Relaxed crystal structures

MgMn6O12 (Cc), relaxed in r2SCAN+U:
{"group": "Cc", "cell": {"a": 9.745, "b": 5.67, "c": 14.284, "beta": 94.14}, "sites": [["Mg", "4a", 0.0007, 0.126, -0.0002], ["Mn", "4a", 0.0156, 0.1245, 0.3042], ["Mn", "4a", 0.0213, 0.3743, 0.8013], ["Mn", "4a", 0.2333, 0.3751, 0.4717], ["Mn", "4a", 0.2669, 0.1246, 0.9741], ["Mn", "4a", 0.2697, 0.1236, 0.6544], ["Mn", "4a", 0.2697, 0.373, 0.1544], ["O", "4a", 0.1045, 0.3735, 0.3725], ["O", "4a", 0.1063, 0.1251, 0.8785], ["O", "4a", 0.1544, 0.1114, 0.5348], ["O", "4a", 0.1542, 0.3607, 0.0352], ["O", "4a", 0.1753, 0.1246, 0.204], ["O", "4a", 0.1766, 0.3752, 0.7032], ["O", "4a", 0.3521, 0.1418, 0.4292], ["O", "4a", 0.3545, 0.3751, 0.5874], ["O", "4a", 0.3531, 0.3909, 0.9297], ["O", "4a", 0.3641, 0.1245, 0.091], ["O", "4a", 0.4127, 0.1241, 0.7478], ["O", "4a", 0.4149, 0.3738, 0.2466]]}

MgMnO2 (R-3m), relaxed in r2SCAN+U:
{"group": "R-3m", "cell": {"a": 3.049, "c": 15.121}, "sites": [["Mn", "3a", 0, 0, 0], ["Mg", "3b", 0, 0, 0.5], ["O", "6c", 0, 0, 0.2447]]}

Mg5Mn3O8 (R-3m), relaxed in r2SCAN+U:
{"group": "R-3m", "cell": {"a": 6.073, "c": 14.967}, "sites": [["Mn", "9e", 0.5, 0, 0], ["Mg", "3a", 0, 0, 0], ["Mg", "3b", 0, 0, 0.5], ["Mg", "9d", 0.5, 0, 0.5], ["O", "6c", 0, 0, 0.2443], ["O", "18h", 0.5033, 0.4967, 0.2466]]}

Mg3Mn2O5 (R-3m), relaxed in r2SCAN+U:
{"group": "R-3m", "cell": {"a": 3.033, "c": 37.567}, "sites": [["Mg", "3a", 0, 0, 0], ["Mg", "6c", 0, 0, 0.1988], ["Mn", "6c", 0, 0, 0.4006], ["O", "6c", 0, 0, 0.1031], ["O", "6c", 0, 0, 0.3019], ["O", "3b", 0, 0, 0.5]]}

MgMnO3 (R-3), relaxed in r2SCAN+U:
{"group": "R-3", "cell": {"a": 4.943, "c": 13.712}, "sites": [["Mg", "6c", 0, 0, 0.3593], ["Mn", "6c", 0, 0, 0.158], ["O", "18f", 0.3151, 0.0237, 0.2444]]}

Mg5Mn3O8 (R-3m), relaxed in r2SCAN+U:
{"group": "R-3m", "cell": {"a": 3.029, "c": 60.005}, "sites": [["Mn", "3a", 0, 0, 0], ["Mn", "6c", 0, 0, 0.1245], ["Mg", "6c", 0, 0, 0.251], ["Mg", "6c", 0, 0, 0.3755], ["Mg", "3b", 0, 0, 0.5], ["O", "6c", 0, 0, 0.0623], ["O", "6c", 0, 0, 0.1864], ["O", "6c", 0, 0, 0.3109], ["O", "6c", 0, 0, 0.4354]]}

Mg3Mn2O5 (I4/mmm), relaxed in r2SCAN+U:
{"group": "I4/mmm", "cell": {"a": 3.046, "c": 21.605}, "sites": [["Mg", "2a", 0, 0, 0], ["Mg", "4e", 0, 0, 0.4035], ["Mn", "4e", 0, 0, 0.198], ["O", "2b", 0, 0, 0.5], ["O", "4e", 0, 0, 0.0957], ["O", "4e", 0, 0, 0.3046]]}
